Relaxed surfaces of CsTa14W2Si16N40 (Amm2)

Miller indices refer to the conventional cell with roughly a = 16.0 Å, b = 11.7 Å, c = 10.2 Å. A slab's termination, or an adsorbate's site, needn't be the most stable one. Unless it was free, the lattice is the bulk crystal's, which may come from another functional.

A (100) slab (2 Cs, 80 N, 32 Si, 28 Ta and 4 W atoms, net moment 4.7 μB), relaxed in r2SCAN:
146
Lattice="7.7688 0 0 2.2298 15.3767 0 0 0 32.3358" pbc="T T F"
Cs 3.33 14.103 8.476
N 1.662 0.305 11.236
N 6.662 1.278 11.248
N 3.885 2.235 11.239
N 6.107 4.161 11.238
N 3.332 5.123 11.24
N 8.326 6.087 11.238
N 2.778 8.011 11.239
N 5.001 9.937 11.243
N 2.233 10.899 11.247
N 7.224 11.858 11.244
N 4.442 12.826 11.238
N 9.459 13.779 11.236
N 6.67 14.73 11.247
N 1.116 3.197 11.25
N 5.551 7.045 11.251
N 7.772 8.975 11.256
Si 5.548 2.569 11.747
Si 2.781 3.525 11.743
Si 7.771 4.488 11.744
Si 4.996 5.442 11.737
Si 2.221 6.408 11.738
Si 7.217 7.365 11.748
Si 4.442 8.327 11.746
Si 3.335 0.644 11.767
Si 0.555 1.608 11.769
Si 1.672 9.286 11.752
Si 6.664 10.251 11.754
Si 3.895 11.205 11.762
Si 8.887 12.169 11.769
Si 6.12 13.131 11.768
Si 3.341 14.097 11.827
Si 8.334 15.061 11.773
N 3.321 0.632 13.48
N 0.563 1.593 13.483
N 5.539 2.572 13.474
N 2.799 3.522 13.473
N 7.776 4.488 13.468
N 4.99 5.423 13.469
N 2.219 6.413 13.466
N 7.218 7.363 13.473
N 4.438 8.332 13.469
N 1.679 9.297 13.475
N 6.652 10.273 13.48
N 3.914 11.227 13.483
N 8.893 12.186 13.481
N 6.102 13.117 13.487
N 3.336 14.1 13.513
N 8.335 15.047 13.485
Ta 4.987 0.974 14.737
Ta 2.234 1.935 14.736
Ta 7.202 2.892 14.73
W 4.443 3.841 14.746
Ta 1.69 4.794 14.72
Ta 6.643 5.754 14.722
Ta 3.896 6.705 14.719
Ta 8.872 7.704 14.724
Ta 6.101 8.666 14.727
Ta 3.35 9.63 14.73
Ta 8.318 10.585 14.734
Ta 7.762 13.445 14.744
Ta 7.756 0.013 14.757
W 5.558 11.533 14.76
Ta 2.8 12.485 14.753
Ta 5.012 14.396 14.753
N 3.334 0.638 16.176
N 0.554 1.618 16.173
N 5.544 2.571 16.167
N 2.789 3.524 16.161
N 7.774 4.481 16.159
N 4.996 5.434 16.157
N 2.226 6.405 16.151
N 7.203 7.372 16.158
N 4.449 8.326 16.16
N 1.669 9.306 16.163
N 6.659 10.26 16.169
N 3.904 11.212 16.174
N 8.889 12.169 16.177
N 6.111 13.122 16.179
N 3.341 14.094 16.185
N 8.318 15.061 16.178
Ta 7.757 0.016 17.612
Ta 4.986 0.977 17.608
Ta 2.235 1.942 17.605
Ta 7.203 2.897 17.601
W 4.443 3.845 17.576
Ta 1.685 4.796 17.583
Ta 6.647 5.757 17.592
Ta 3.897 6.708 17.582
Ta 8.871 7.701 17.579
Ta 6.102 8.663 17.599
Ta 3.349 9.623 17.6
Ta 8.317 10.58 17.606
W 5.558 11.529 17.59
Ta 2.805 12.482 17.616
Ta 7.758 13.442 17.614
Ta 5.011 14.393 17.616
N 4.987 5.429 18.849
N 2.221 6.411 18.822
N 3.323 0.643 18.866
N 0.564 1.608 18.861
N 5.537 2.585 18.856
N 2.799 3.539 18.852
N 7.778 4.498 18.854
N 7.22 7.359 18.851
N 4.436 8.32 18.856
N 1.678 9.281 18.853
N 6.653 10.26 18.862
N 3.914 11.21 18.863
N 8.89 12.176 18.868
N 6.105 13.111 18.866
N 3.334 14.101 18.87
N 8.333 15.051 18.863
Si 2.226 6.409 20.509
Si 3.327 0.638 20.59
Si 0.557 1.598 20.584
Si 5.549 2.563 20.582
Si 2.781 3.517 20.574
Si 7.773 4.48 20.567
Si 5.005 5.442 20.568
Si 7.219 7.373 20.563
Si 4.45 8.332 20.569
Si 1.67 9.297 20.567
Si 6.663 10.257 20.588
Si 3.896 11.214 20.592
Si 8.886 12.177 20.592
Si 6.111 13.13 20.599
Si 3.336 14.096 20.598
Si 8.332 15.053 20.588
N 1.663 0.323 21.097
N 6.657 1.287 21.08
N 3.886 2.248 21.093
N 1.118 3.211 21.088
N 6.11 4.17 21.092
N 3.327 5.138 21.097
N 8.344 6.091 21.099
N 5.555 7.042 21.089
N 2.776 7.994 21.1
N 7.777 8.966 21.088
N 5 9.924 21.096
N 2.231 10.886 21.086
N 7.222 11.849 21.097
N 4.446 12.811 21.096
N 9.441 13.775 21.097
N 6.666 14.733 21.085
Cs 2.215 6.415 23.859

A (011) slab (2 Cs, 80 N, 32 Si, 28 Ta and 4 W atoms, net moment 2.9 μB), relaxed in r2SCAN with the first 59 atoms held:
146
Lattice="7.7688 0 0 0 15.9558 0 0 0 31.4192" pbc="T T F"
N 0.547 4.934 12.672
N 0.547 11.022 12.672
Ta 6.64 1.426 12.967
Ta 6.64 14.53 12.967
N 4.972 0 13.299
N 4.991 2.689 13.314
Si 4.988 4.408 13.304
Si 4.988 11.548 13.304
N 4.991 13.267 13.314
N 3.323 4.917 13.629
N 3.323 11.039 13.629
Ta 1.668 1.431 13.966
Ta 1.668 14.525 13.966
Cs 7.747 7.978 14.246
N 7.765 0 14.268
N 7.759 2.676 14.26
Si 7.763 4.379 14.265
Si 7.763 11.576 14.265
N 7.759 13.28 14.26
N 6.107 4.934 14.584
N 6.107 11.022 14.584
Ta 4.413 1.434 14.917
Ta 4.413 14.521 14.917
N 2.766 0 15.238
N 2.757 2.689 15.247
Si 2.772 4.415 15.231
Si 2.772 11.541 15.231
N 2.757 13.266 15.247
N 1.098 4.932 15.541
N 1.098 11.024 15.541
Ta 7.227 1.431 15.878
Ta 7.227 14.525 15.878
N 5.544 0 16.194
N 5.547 2.693 16.177
Si 5.542 4.411 16.189
Si 5.542 11.545 16.189
N 5.547 13.263 16.177
N 3.879 4.923 16.507
N 3.879 11.032 16.507
W 2.214 1.415 16.83
W 2.214 14.541 16.83
N 0.56 0 17.148
N 0.569 2.689 17.14
N 0.569 13.266 17.14
Si 0.551 4.415 17.152
Si 0.551 11.541 17.152
N 6.656 4.917 17.468
N 6.656 11.039 17.468
Ta 4.973 1.436 17.779
Ta 4.973 14.52 17.779
N 3.315 0 18.101
N 3.308 2.691 18.094
Si 3.319 4.419 18.107
Si 3.319 11.537 18.107
N 3.308 13.265 18.094
N 1.655 4.923 18.431
N 1.655 11.032 18.431
Ta 0.005 1.434 18.732
Ta 0.005 14.521 18.732
Ta 0.49 1.453 8.204
Ta 0.49 14.503 8.204
N 6.803 2.746 8.262
N 6.803 13.21 8.262
N 6.869 0 8.541
Si 6.521 4.3 8.817
Si 6.521 11.655 8.817
N 5.07 5.01 8.941
N 5.07 10.946 8.941
N 1.767 2.717 9.219
N 1.767 13.239 9.219
W 3.289 1.358 9.269
W 3.289 14.598 9.269
N 1.674 0 9.411
Si 1.687 4.457 9.479
Si 1.687 11.499 9.479
N 0.024 4.883 9.847
N 0.024 11.073 9.847
Ta 6.135 1.442 10.002
Ta 6.135 14.514 10.002
N 4.448 2.675 10.299
N 4.448 13.281 10.299
N 4.529 0 10.386
Si 4.441 4.468 10.383
Si 4.441 11.488 10.383
N 2.779 4.899 10.778
N 2.779 11.057 10.778
Ta 1.117 1.443 11.03
Ta 1.117 14.513 11.03
N 7.21 2.673 11.349
N 7.21 13.283 11.349
N 7.219 0 11.357
Si 7.195 4.411 11.432
Si 7.195 11.545 11.432
N 5.539 4.891 11.739
N 5.539 11.065 11.739
Ta 3.898 1.436 12.002
Ta 3.898 14.52 12.002
N 2.209 0 12.339
N 2.21 2.683 12.324
N 2.21 13.272 12.324
Si 2.221 4.408 12.357
Si 2.221 11.547 12.357
N 6.107 0 19.053
N 6.064 2.658 19.082
Si 6.083 4.418 19.073
Si 6.083 11.538 19.073
N 6.064 13.298 19.082
N 4.416 4.869 19.354
N 4.416 11.087 19.354
Ta 2.759 1.435 19.735
Ta 2.759 14.521 19.735
N 1.118 0 20.007
Si 1.072 4.432 19.992
Si 1.072 11.524 19.992
N 1.105 2.661 20.066
N 1.105 13.295 20.066
N 7.205 4.898 20.282
N 7.205 11.057 20.282
Ta 5.631 1.463 20.751
Ta 5.631 14.493 20.751
Si 3.93 4.467 21.03
Si 3.93 11.489 21.03
N 3.929 0 21.098
N 3.904 2.662 21.102
N 3.904 13.294 21.102
N 2.225 4.906 21.233
N 2.225 11.05 21.233
N 6.782 0 21.744
Ta 0.5 1.474 21.722
Ta 0.5 14.481 21.722
N 6.682 2.707 21.924
N 6.682 13.249 21.924
Si 6.577 4.493 21.982
Si 6.577 11.463 21.982
N 5.009 5.042 22.129
N 5.009 10.914 22.129
Ta 3.099 1.538 22.592
Si 1.369 4.397 22.637
Si 1.369 11.558 22.637
Ta 3.099 14.417 22.592
N 1.802 0 22.811
Cs 6.177 7.978 22.802
N 1.757 2.805 23.042
N 7.751 5.117 23.035
N 7.751 10.839 23.035
N 1.757 13.151 23.042

A (011) slab (2 Cs, 80 N, 32 Si, 28 Ta and 4 W atoms, net moment 3.9 μB), relaxed in r2SCAN with the first 59 atoms held:
146
Lattice="7.7688 0 0 0 15.9558 0 0 0 31.4238" pbc="T T F"
N 4.431 4.914 12.665
N 4.431 11.042 12.665
Ta 2.757 1.436 12.969
Ta 2.757 14.52 12.969
N 1.106 0 13.308
N 1.09 2.693 13.309
Si 1.102 4.411 13.305
Si 1.102 11.545 13.305
N 1.09 13.263 13.309
N 7.201 4.934 13.634
N 7.201 11.022 13.634
Ta 5.525 1.426 13.929
Ta 5.525 14.53 13.929
N 3.858 0 14.261
N 3.876 2.689 14.276
Si 3.873 4.408 14.265
Si 3.873 11.548 14.265
N 3.876 13.267 14.276
N 2.208 4.917 14.591
N 2.208 11.039 14.591
Ta 0.553 1.431 14.927
Ta 0.553 14.525 14.927
N 6.65 0 15.229
N 6.644 2.676 15.222
Si 6.648 4.379 15.226
Cs 6.632 7.978 15.208
Si 6.648 11.576 15.226
N 6.644 13.28 15.222
N 4.993 4.934 15.545
N 4.993 11.022 15.545
Ta 3.298 1.434 15.878
Ta 3.298 14.521 15.878
N 1.651 0 16.2
N 1.642 2.689 16.209
Si 1.657 4.415 16.192
Si 1.657 11.541 16.192
N 1.642 13.266 16.209
N 7.752 4.932 16.502
N 7.752 11.024 16.502
Ta 6.112 1.431 16.84
Ta 6.112 14.525 16.84
N 4.433 2.693 17.139
N 4.433 13.263 17.139
N 4.429 0 17.155
Si 4.427 4.411 17.151
Si 4.427 11.545 17.151
N 2.764 4.923 17.468
N 2.764 11.032 17.468
W 1.099 1.415 17.791
W 1.099 14.541 17.791
N 7.214 0 18.109
N 7.223 2.689 18.102
Si 7.205 4.415 18.114
Si 7.205 11.541 18.114
N 7.223 13.266 18.102
N 5.541 4.917 18.43
N 5.541 11.039 18.43
Ta 3.858 1.436 18.74
Ta 3.858 14.52 18.74
Ta 4.338 1.404 8.222
Ta 4.338 14.552 8.222
N 2.833 2.669 8.322
N 2.833 13.287 8.322
N 2.895 0 8.582
Si 2.613 4.255 8.831
Si 2.613 11.701 8.831
N 1.163 4.971 8.932
N 1.163 10.985 8.932
Ta 7.254 1.422 9.171
N 5.651 2.712 9.184
N 5.651 13.243 9.184
Ta 7.254 14.534 9.171
N 5.611 0 9.388
Si 5.566 4.459 9.458
Si 5.566 11.496 9.458
N 3.894 4.859 9.831
N 3.894 11.096 9.831
W 2.253 1.411 10.052
W 2.253 14.544 10.052
N 0.617 0 10.374
N 0.598 2.677 10.362
Si 0.558 4.468 10.401
Si 0.558 11.488 10.401
N 0.598 13.279 10.362
N 6.658 4.88 10.772
N 6.658 11.076 10.772
Ta 5.002 1.438 11.009
Ta 5.002 14.518 11.009
N 3.318 2.674 11.347
N 3.318 13.282 11.347
N 3.335 0 11.376
Si 3.307 4.42 11.432
Si 3.307 11.536 11.432
N 1.653 4.903 11.742
N 1.653 11.053 11.742
Ta 0.013 1.435 11.985
Ta 0.013 14.521 11.985
N 6.087 0 12.309
N 6.094 2.677 12.317
N 6.094 13.279 12.317
Si 6.097 4.404 12.354
Si 6.097 11.552 12.354
N 2.208 0 19.061
N 2.182 2.66 19.076
Si 2.199 4.424 19.072
Si 2.199 11.532 19.072
N 2.182 13.296 19.076
N 0.534 4.881 19.355
N 0.534 11.075 19.355
Ta 6.685 1.43 19.752
Ta 6.685 14.526 19.752
N 5.006 0 20.003
Si 4.957 4.42 19.993
Si 4.957 11.536 19.993
N 4.995 2.655 20.058
N 4.995 13.301 20.058
N 3.323 4.894 20.279
N 3.323 11.061 20.279
Ta 1.725 1.459 20.73
Ta 1.725 14.497 20.73
Si 0.048 4.472 21.034
Si 0.048 11.484 21.034
N 0.052 0 21.097
N 0.022 2.667 21.116
N 0.022 13.289 21.116
N 6.11 4.906 21.232
N 6.11 11.05 21.232
N 2.896 0 21.731
Ta 4.382 1.476 21.711
Ta 4.382 14.48 21.711
N 2.803 2.706 21.914
N 2.803 13.25 21.914
Si 2.694 4.486 21.981
Si 2.694 11.47 21.981
N 1.129 5.046 22.13
N 1.129 10.91 22.13
Ta 6.978 1.541 22.603
Si 5.253 4.399 22.636
Si 5.253 11.557 22.636
Ta 6.978 14.415 22.603
N 5.685 0 22.812
Cs 2.308 7.978 22.804
N 5.636 2.806 23.043
N 3.867 5.119 23.032
N 3.867 10.837 23.032
N 5.636 13.15 23.043

A (111) slab (2 Cs, 80 N, 32 Si, 28 Ta and 4 W atoms, net moment 3 μB), relaxed in r2SCAN with the first 97 atoms held:
146
Lattice="7.7688 0 0 1.1149 17.7115 0 0 0 33.6954" pbc="T T F"
N 6.107 0.412 12.52
Si 7.21 7.762 12.506
N 5.546 7.166 12.576
Ta 6.087 10.999 12.633
N 1.675 12.566 12.688
Si 3.887 17.376 12.878
W 3.329 13.979 13.016
N 6.662 15.413 12.983
N 7.22 9.308 13.256
N 0.547 6.727 13.441
Si 2.217 7.341 13.371
N 2.213 17.707 13.381
Cs 7.747 3.301 13.537
Ta 1.12 10.587 13.492
N 4.429 12.152 13.547
Si 6.657 16.956 13.739
N 1.684 14.993 13.849
Ta 6.087 13.586 13.88
N 2.205 8.887 14.121
Si 4.988 6.927 14.238
N 4.994 17.28 14.248
N 3.323 6.327 14.31
Ta 3.872 10.167 14.361
N 7.208 11.739 14.405
Si 1.666 16.542 14.609
Ta 1.12 13.171 14.738
N 4.423 14.58 14.709
N 4.991 8.471 14.994
Si 7.763 6.535 15.116
N 7.771 16.857 15.111
N 6.107 5.897 15.163
Ta 6.64 9.759 15.229
N 2.221 11.313 15.289
Si 4.434 16.131 15.471
Ta 3.872 12.754 15.607
N 7.22 14.153 15.59
N 7.759 8.072 15.851
N 1.098 5.484 16.026
Si 2.772 6.084 15.971
N 2.77 16.445 15.981
Ta 1.668 9.321 16.127
N 4.972 10.899 16.148
Si 7.21 15.703 16.333
Ta 6.64 12.328 16.467
N 2.205 13.739 16.458
N 2.757 7.631 16.735
Si 5.542 5.671 16.836
N 5.546 16.019 16.842
N 3.879 5.072 16.9
Ta 4.413 8.905 16.982
N 7.765 10.479 17.02
Si 2.217 15.288 17.201
N 4.991 13.315 17.328
Ta 1.668 11.899 17.369
N 5.547 7.225 17.572
Si 0.551 5.25 17.702
N 8.316 15.616 17.724
N 6.656 4.66 17.769
Ta 7.227 8.491 17.85
N 2.766 10.058 17.894
Si 4.988 14.868 18.065
Ta 4.413 11.49 18.227
N 7.759 12.893 18.174
N 0.569 6.809 18.44
N 1.655 4.237 18.633
Si 3.319 4.832 18.561
N 3.323 15.186 18.579
W 2.214 8.092 18.714
N 5.544 9.643 18.755
Si 7.763 14.426 18.918
Ta 7.227 11.069 19.092
N 2.757 12.477 19.069
N 3.308 6.394 19.299
Si 6.095 4.424 19.432
N 6.107 14.786 19.446
N 4.431 3.828 19.503
Ta 4.973 7.661 19.559
N 8.329 9.229 19.614
Si 2.772 14.039 19.804
W 2.214 10.642 19.942
N 5.547 12.076 19.909
N 6.105 5.971 20.182
Si 1.102 4.004 20.297
N 1.098 14.369 20.308
N 7.201 3.39 20.367
Ta 7.774 7.249 20.419
N 3.315 8.815 20.474
Cs 7.747 17.676 20.464
Si 5.542 13.619 20.665
Ta 4.973 10.249 20.806
N 8.338 11.655 20.775
N 1.09 5.55 21.047
N 2.208 2.989 21.237
Si 3.873 3.59 21.164
N 3.879 13.943 21.174
Ta 2.757 6.829 21.287
N 6.093 8.402 21.331
N 7.289 9.114 8.318
Si 0.971 9.807 8.534
N 1.228 11.452 8.741
Si 3.9 9.355 9.055
N 2.238 8.814 9.193
Ta 2.726 12.636 9.233
N 3.944 11.008 9.673
Si 6.667 8.963 9.858
N 5.004 8.396 10.02
Ta 5.527 12.232 10.106
N 1.323 13.757 10.175
Ta 2.727 15.177 10.463
N 6.67 10.593 10.577
Si 1.661 8.547 10.828
N 7.772 7.997 10.892
Ta 8.363 11.838 10.863
N 3.934 13.402 10.945
N 1.216 16.301 11.056
Ta 5.525 14.785 11.333
N 1.691 10.162 11.506
N 2.781 7.563 11.732
Si 4.44 8.159 11.651
W 3.342 11.431 11.767
N 6.697 12.998 11.782
N 3.914 15.866 12.023
Ta 8.355 14.429 12.112
Si 8.694 17.486 12.188
N 4.415 9.742 12.361
N 3.312 11.207 21.639
Si 8.313 13.231 21.555
Ta 7.869 9.852 21.751
N 4.084 5.014 22.049
N 1.218 8.088 21.997
N 6.643 13.511 21.983
Ta 5.363 6.381 22.096
Si 3.286 12.832 22.375
Ta 2.702 9.439 22.622
N 6.127 10.765 22.565
N 1.661 13.139 22.844
N 4.033 7.647 22.936
Si 6.151 12.416 23.318
Ta 5.322 9.13 23.435
N 1.132 10.452 23.352
N 4.446 12.708 23.676
Si 1.029 12.051 24.232
N 3.977 10.047 24.378
N 7.211 12.402 24.555
Si 3.598 11.66 24.746
N 2.213 12.089 25.42
